Relaxed structures from a DFT study of SiH3SiH2 adsorbed on Mo(110) precovered with 10.7 F per nm²

They can include metastable forms and reference structures, such as a clean host or a free molecule. Learned potentials proposed many of the starting structures, and made any amorphous part.

A slab (F12H5Mo64Si2), relaxed in rev-vdW-DF2 with the first 32 atoms held:
83
Lattice="10.9074 0 0 -3.6358 10.2836 0 0 0 25" pbc="T T F"
Mo 0 0 6
Mo 2.727 0 6
Mo 5.454 0 6
Mo 8.181 0 6
Mo -0.909 2.571 6
Mo 1.818 2.571 6
Mo 4.545 2.571 6
Mo 7.272 2.571 6
Mo -1.818 5.142 6
Mo 0.909 5.142 6
Mo 3.636 5.142 6
Mo 6.363 5.142 6
Mo -2.727 7.713 6
Mo 0 7.713 6
Mo 2.727 7.713 6
Mo 5.454 7.713 6
Mo 0.909 1.285 8.226
Mo 3.636 1.285 8.226
Mo 6.363 1.285 8.226
Mo 9.089 1.285 8.226
Mo 0 3.856 8.226
Mo 2.727 3.856 8.226
Mo 5.454 3.856 8.226
Mo 8.181 3.856 8.226
Mo -0.909 6.427 8.226
Mo 1.818 6.427 8.226
Mo 4.545 6.427 8.226
Mo 7.272 6.427 8.226
Mo -1.818 8.998 8.226
Mo 0.909 8.998 8.226
Mo 3.636 8.998 8.226
Mo 6.363 8.998 8.226
Mo 7.252 2.603 10.418
Mo 9.994 2.58 10.439
Mo -2.721 7.739 10.41
Mo 0.016 7.727 10.442
Mo 2.731 7.702 10.444
Mo 1.845 10.258 10.418
Mo 8.204 0.004 10.457
Mo 1.819 2.587 10.456
Mo 4.541 2.579 10.456
Mo -1.81 5.139 10.539
Mo 0.911 5.125 10.48
Mo 3.672 5.124 10.463
Mo 6.375 5.139 10.536
Mo 5.448 7.732 10.461
Mo -3.593 10.265 10.519
Mo -0.889 10.282 10.477
Mo 3.647 1.185 12.546
Mo 9.023 1.362 12.508
Mo 6.301 1.221 12.595
Mo 0.883 1.347 12.597
Mo 1.893 6.348 12.613
Mo 4.459 6.434 12.625
Mo -1.017 6.501 12.593
Mo 7.215 6.518 12.626
Mo 0.945 8.921 12.62
Mo 0.056 3.748 12.747
Mo 5.44 3.715 12.745
Mo 2.768 3.823 12.735
Mo 6.468 8.891 12.726
Mo 8.167 3.65 12.76
Mo -1.727 8.891 12.775
Mo 3.664 9.034 12.771
F 0.181 5.575 14.008
F 2.239 0.671 14.078
F 10.326 0.806 14.055
F 8.524 5.864 14.095
F 5.83 6.147 14.188
F 1.464 3.393 14.31
F 9.591 3.455 14.301
F 6.839 3.796 14.322
F -0.271 8.622 14.324
F -3.051 8.737 14.344
F 5.218 9.037 14.322
H 5.873 1.527 14.385
F 4.108 3.687 14.351
Si 3.04 7.455 14.618
H 1.661 6.812 14.689
Si 6.287 0 14.871
H 1.381 9.955 15.589
H 7.328 0.261 15.913
H 3.553 7.487 16.021

A slab (F12H5Mo64Si2), relaxed in rev-vdW-DF2 with the first 32 atoms held:
83
Lattice="10.9074 0 0 -3.6358 10.2836 0 0 0 25" pbc="T T F"
Mo 0 0 6
Mo 2.727 0 6
Mo 5.454 0 6
Mo 8.181 0 6
Mo -0.909 2.571 6
Mo 1.818 2.571 6
Mo 4.545 2.571 6
Mo 7.272 2.571 6
Mo -1.818 5.142 6
Mo 0.909 5.142 6
Mo 3.636 5.142 6
Mo 6.363 5.142 6
Mo -2.727 7.713 6
Mo 0 7.713 6
Mo 2.727 7.713 6
Mo 5.454 7.713 6
Mo 0.909 1.285 8.226
Mo 3.636 1.285 8.226
Mo 6.363 1.285 8.226
Mo 9.089 1.285 8.226
Mo 0 3.856 8.226
Mo 2.727 3.856 8.226
Mo 5.454 3.856 8.226
Mo 8.181 3.856 8.226
Mo -0.909 6.427 8.226
Mo 1.818 6.427 8.226
Mo 4.545 6.427 8.226
Mo 7.272 6.427 8.226
Mo -1.818 8.998 8.226
Mo 0.909 8.998 8.226
Mo 3.636 8.998 8.226
Mo 6.363 8.998 8.226
Mo 2.732 0.011 10.447
Mo 1.831 2.594 10.444
Mo 7.281 2.564 10.432
Mo 0.895 5.144 10.391
Mo 6.374 5.149 10.43
Mo -0.01 7.723 10.43
Mo 2.713 7.719 10.393
Mo 5.461 7.718 10.432
Mo 4.572 10.279 10.4
Mo 5.428 0.013 10.469
Mo 4.524 2.593 10.504
Mo 3.641 5.148 10.465
Mo 8.17 7.72 10.541
Mo 10.898 0.008 10.552
Mo 9.984 2.577 10.553
Mo 9.078 5.144 10.552
Mo 6.451 1.224 12.518
Mo 1.012 1.241 12.649
Mo 5.516 3.821 12.605
Mo 4.53 6.364 12.557
Mo 1.746 6.465 12.559
Mo 3.603 8.925 12.575
Mo -1.772 8.954 12.65
Mo 0.891 9.083 12.649
Mo 0.13 3.88 12.674
Mo 2.576 3.932 12.703
Mo 7.121 6.422 12.737
Mo -0.822 6.457 12.693
Mo 8.88 1.233 12.78
Mo 3.523 1.327 12.76
Mo 7.997 3.868 12.764
Mo 6.177 8.965 12.756
F 5.372 2.184 14.041
F 0.049 2.362 14.118
F 4.39 4.822 14.094
F -0.816 4.939 14.183
F -2.519 10.123 14.203
F 9.48 0.042 14.341
F 2.837 2.65 14.319
F 8.401 2.592 14.338
F 7.521 5.19 14.348
H 2.143 6.186 14.335
F -1.511 7.602 14.271
F 6.665 7.726 14.34
F 0.251 10.26 14.317
H 3.884 8.572 14.376
Si 2.337 7.908 14.519
Si 2.109 8.004 16.851
H 0.746 7.501 17.176
H 2.279 9.427 17.256
H 3.155 7.145 17.477

A slab (F12H5Mo64Si2), relaxed in rev-vdW-DF2 with the first 32 atoms held:
83
Lattice="10.9074 0 0 -3.6358 10.2836 0 0 0 25" pbc="T T F"
Mo 0 0 6
Mo 2.727 0 6
Mo 5.454 0 6
Mo 8.181 0 6
Mo -0.909 2.571 6
Mo 1.818 2.571 6
Mo 4.545 2.571 6
Mo 7.272 2.571 6
Mo -1.818 5.142 6
Mo 0.909 5.142 6
Mo 3.636 5.142 6
Mo 6.363 5.142 6
Mo -2.727 7.713 6
Mo 0 7.713 6
Mo 2.727 7.713 6
Mo 5.454 7.713 6
Mo 0.909 1.285 8.226
Mo 3.636 1.285 8.226
Mo 6.363 1.285 8.226
Mo 9.089 1.285 8.226
Mo 0 3.856 8.226
Mo 2.727 3.856 8.226
Mo 5.454 3.856 8.226
Mo 8.181 3.856 8.226
Mo -0.909 6.427 8.226
Mo 1.818 6.427 8.226
Mo 4.545 6.427 8.226
Mo 7.272 6.427 8.226
Mo -1.818 8.998 8.226
Mo 0.909 8.998 8.226
Mo 3.636 8.998 8.226
Mo 6.363 8.998 8.226
Mo 1.831 2.535 10.409
Mo -0.902 2.568 10.439
Mo 4.546 2.562 10.433
Mo 7.278 2.569 10.439
Mo 0.888 5.134 10.432
Mo 3.628 5.153 10.412
Mo -0.012 7.715 10.415
Mo 2.721 7.726 10.429
Mo 5.461 7.708 10.425
Mo 8.175 7.701 10.45
Mo 5.439 0.009 10.549
Mo 8.161 0.021 10.537
Mo 6.345 5.154 10.474
Mo 9.057 5.169 10.497
Mo 10.896 0.011 10.552
Mo -0.913 10.282 10.563
Mo 0.089 3.824 12.509
Mo 1.667 6.474 12.549
Mo 8.233 3.82 12.592
Mo 2.801 3.879 12.563
Mo 5.482 3.904 12.564
Mo -1.751 8.916 12.625
Mo 6.343 8.928 12.589
Mo -1.001 6.432 12.654
Mo 4.46 6.516 12.664
Mo 0.897 8.918 12.735
Mo 3.594 8.918 12.686
Mo 0.9 1.483 12.777
Mo 3.632 1.451 12.757
Mo 6.313 1.451 12.75
Mo 9.042 1.454 12.786
Mo 7.111 6.474 12.762
F -1.129 4.607 14.045
F -3.15 9.531 14.041
F 6.928 4.546 14.097
F 5.052 9.602 14.088
F -2.324 6.878 14.249
F 2.245 1.285 14.329
F 4.943 1.365 14.35
F 5.771 6.864 14.342
F -0.438 9.074 14.296
F 2.315 9.222 14.285
F -0.524 1.599 14.357
F 7.611 1.601 14.354
H 2.577 3.958 14.442
H 1.456 6.306 14.408
Si 2.986 5.549 14.5
Si 3.674 5.879 16.72
H 4.931 5.102 16.898
H 3.898 7.34 16.89
H 2.612 5.387 17.643

A slab (F12H5Mo64Si2), relaxed in rev-vdW-DF2 with the first 32 atoms held:
83
Lattice="10.9074 0 0 -3.6358 10.2836 0 0 0 25" pbc="T T F"
Mo 0 0 6
Mo 2.727 0 6
Mo 5.454 0 6
Mo 8.181 0 6
Mo -0.909 2.571 6
Mo 1.818 2.571 6
Mo 4.545 2.571 6
Mo 7.272 2.571 6
Mo -1.818 5.142 6
Mo 0.909 5.142 6
Mo 3.636 5.142 6
Mo 6.363 5.142 6
Mo -2.727 7.713 6
Mo 0 7.713 6
Mo 2.727 7.713 6
Mo 5.454 7.713 6
Mo 0.909 1.285 8.226
Mo 3.636 1.285 8.226
Mo 6.363 1.285 8.226
Mo 9.089 1.285 8.226
Mo 0 3.856 8.226
Mo 2.727 3.856 8.226
Mo 5.454 3.856 8.226
Mo 8.181 3.856 8.226
Mo -0.909 6.427 8.226
Mo 1.818 6.427 8.226
Mo 4.545 6.427 8.226
Mo 7.272 6.427 8.226
Mo -1.818 8.998 8.226
Mo 0.909 8.998 8.226
Mo 3.636 8.998 8.226
Mo 6.363 8.998 8.226
Mo 2.725 0.001 10.437
Mo 1.802 2.581 10.436
Mo 0.879 5.14 10.395
Mo 6.364 5.131 10.428
Mo -0.005 7.706 10.444
Mo 2.725 7.718 10.411
Mo 5.458 7.714 10.443
Mo 4.541 10.268 10.431
Mo 0.022 -0.001 10.531
Mo -0.895 2.561 10.538
Mo 4.57 2.553 10.504
Mo 7.258 2.553 10.453
Mo -1.81 5.129 10.541
Mo 3.663 5.124 10.457
Mo -2.706 7.704 10.529
Mo 1.831 10.279 10.465
Mo 2.639 3.922 12.511
Mo 1.848 6.457 12.545
Mo 3.578 1.334 12.595
Mo 8.986 1.27 12.644
Mo 8.097 3.911 12.63
Mo 4.552 6.372 12.563
Mo 7.225 6.427 12.641
Mo 6.321 8.978 12.633
Mo 0.97 9.086 12.594
Mo 6.516 1.202 12.707
Mo 5.542 3.861 12.738
Mo -0.764 6.466 12.729
Mo 3.713 8.926 12.729
Mo 1.081 1.281 12.783
Mo 0.183 3.905 12.781
Mo -1.624 9.017 12.752
F 3.785 2.996 14.01
F 10.164 0.329 14.077
F 4.712 0.443 14.104
F 9.136 2.819 14.075
F 7.936 5.272 14.223
F 7.028 7.833 14.217
F 6.347 2.59 14.276
F -0.354 5.144 14.333
F 5.101 5.287 14.281
F -1.308 7.66 14.324
H 4.822 9.009 14.251
F 1.744 0.002 14.365
F 0.779 2.606 14.352
H 2.09 6.268 14.453
Si 1.982 7.872 14.689
Si 4.024 8.5 15.542
H 0.894 8.096 15.695
H 4.936 7.439 16.041
H 4.025 9.722 16.396

A slab (F12H5Mo64Si2), relaxed in rev-vdW-DF2 with the first 32 atoms held:
83
Lattice="10.9074 0 0 -3.6358 10.2836 0 0 0 25" pbc="T T F"
Mo 0 0 6
Mo 2.727 0 6
Mo 5.454 0 6
Mo 8.181 0 6
Mo -0.909 2.571 6
Mo 1.818 2.571 6
Mo 4.545 2.571 6
Mo 7.272 2.571 6
Mo -1.818 5.142 6
Mo 0.909 5.142 6
Mo 3.636 5.142 6
Mo 6.363 5.142 6
Mo -2.727 7.713 6
Mo 0 7.713 6
Mo 2.727 7.713 6
Mo 5.454 7.713 6
Mo 0.909 1.285 8.226
Mo 3.636 1.285 8.226
Mo 6.363 1.285 8.226
Mo 9.089 1.285 8.226
Mo 0 3.856 8.226
Mo 2.727 3.856 8.226
Mo 5.454 3.856 8.226
Mo 8.181 3.856 8.226
Mo -0.909 6.427 8.226
Mo 1.818 6.427 8.226
Mo 4.545 6.427 8.226
Mo 7.272 6.427 8.226
Mo -1.818 8.998 8.226
Mo 0.909 8.998 8.226
Mo 3.636 8.998 8.226
Mo 6.363 8.998 8.226
Mo 2.724 0.002 10.437
Mo 1.802 2.581 10.435
Mo 0.879 5.14 10.395
Mo 6.364 5.131 10.428
Mo -0.006 7.706 10.444
Mo 2.725 7.718 10.412
Mo 5.457 7.714 10.444
Mo 4.541 10.268 10.43
Mo 0.022 -0.001 10.531
Mo -0.895 2.561 10.538
Mo 4.569 2.553 10.504
Mo 7.258 2.553 10.454
Mo -1.81 5.129 10.541
Mo 3.663 5.124 10.457
Mo -2.707 7.703 10.529
Mo 1.831 10.279 10.465
Mo 2.639 3.922 12.51
Mo 1.848 6.457 12.546
Mo 3.577 1.335 12.595
Mo 8.985 1.268 12.645
Mo 8.097 3.911 12.63
Mo 4.551 6.371 12.563
Mo 7.225 6.426 12.641
Mo 6.321 8.977 12.633
Mo 0.969 9.086 12.594
Mo 6.515 1.2 12.707
Mo 5.542 3.86 12.738
Mo -0.765 6.466 12.727
Mo 3.711 8.925 12.728
Mo 1.08 1.282 12.783
Mo 0.184 3.905 12.781
Mo -1.625 9.018 12.751
F 3.784 2.996 14.01
F 10.161 0.326 14.079
F 4.711 0.444 14.104
F 9.131 2.816 14.076
F 7.933 5.271 14.224
F 7.021 7.831 14.218
H 4.827 8.979 14.245
F 6.346 2.59 14.276
F -0.357 5.144 14.331
F 5.1 5.287 14.281
F -1.314 7.659 14.322
F 1.741 0.002 14.364
F 0.775 2.606 14.353
H 2.084 6.271 14.457
Si 1.978 7.874 14.69
Si 4.019 8.506 15.544
H 0.888 8.1 15.695
H 4.926 7.446 16.057
H 4.027 9.739 16.382

A slab (F12Mo64), relaxed in rev-vdW-DF2 with the first 32 atoms held:
76
Lattice="10.9074 0 0 -3.6358 10.2836 0 0 0 25" pbc="T T F"
Mo 0 0 6
Mo 2.727 0 6
Mo 5.454 0 6
Mo 8.181 0 6
Mo -0.909 2.571 6
Mo 1.818 2.571 6
Mo 4.545 2.571 6
Mo 7.272 2.571 6
Mo -1.818 5.142 6
Mo 0.909 5.142 6
Mo 3.636 5.142 6
Mo 6.363 5.142 6
Mo -2.727 7.713 6
Mo 0 7.713 6
Mo 2.727 7.713 6
Mo 5.454 7.713 6
Mo 0.909 1.285 8.226
Mo 3.636 1.285 8.226
Mo 6.363 1.285 8.226
Mo 9.089 1.285 8.226
Mo 0 3.856 8.226
Mo 2.727 3.856 8.226
Mo 5.454 3.856 8.226
Mo 8.181 3.856 8.226
Mo -0.909 6.427 8.226
Mo 1.818 6.427 8.226
Mo 4.545 6.427 8.226
Mo 7.272 6.427 8.226
Mo -1.818 8.998 8.226
Mo 0.909 8.998 8.226
Mo 3.636 8.998 8.226
Mo 6.363 8.998 8.226
Mo 2.726 0.013 10.439
Mo 1.824 2.597 10.446
Mo 7.284 2.559 10.426
Mo 6.378 5.147 10.434
Mo 0.91 5.161 10.415
Mo -0.001 7.731 10.422
Mo 2.724 7.722 10.421
Mo 5.47 7.713 10.44
Mo 4.564 10.267 10.413
Mo 5.415 0.016 10.457
Mo 10.888 0.014 10.54
Mo 4.517 2.59 10.505
Mo 9.974 2.587 10.54
Mo 3.65 5.144 10.463
Mo 9.077 5.146 10.561
Mo 8.172 7.724 10.559
Mo 6.431 1.212 12.507
Mo 1.745 6.51 12.531
Mo 3.606 8.93 12.519
Mo 0.964 1.264 12.612
Mo 5.519 3.816 12.599
Mo 4.486 6.396 12.57
Mo -1.771 8.977 12.603
Mo 0.936 9.043 12.604
Mo 3.505 1.292 12.744
Mo 0.127 3.886 12.69
Mo 2.569 3.944 12.712
Mo 7.107 6.4 12.746
Mo -0.773 6.476 12.711
Mo 8.852 1.226 12.799
Mo 7.987 3.854 12.765
Mo 6.18 8.935 12.806
F 5.298 2.145 14.01
F -0.009 2.333 14.109
F 4.336 4.79 14.063
F -2.856 10.008 14.066
F -0.78 4.969 14.2
F -1.564 7.624 14.228
F 2.776 2.591 14.295
F 8.371 2.586 14.346
F 7.557 5.182 14.348
F 0.235 10.124 14.267
F 6.649 7.673 14.364
F 5.528 10.203 14.374
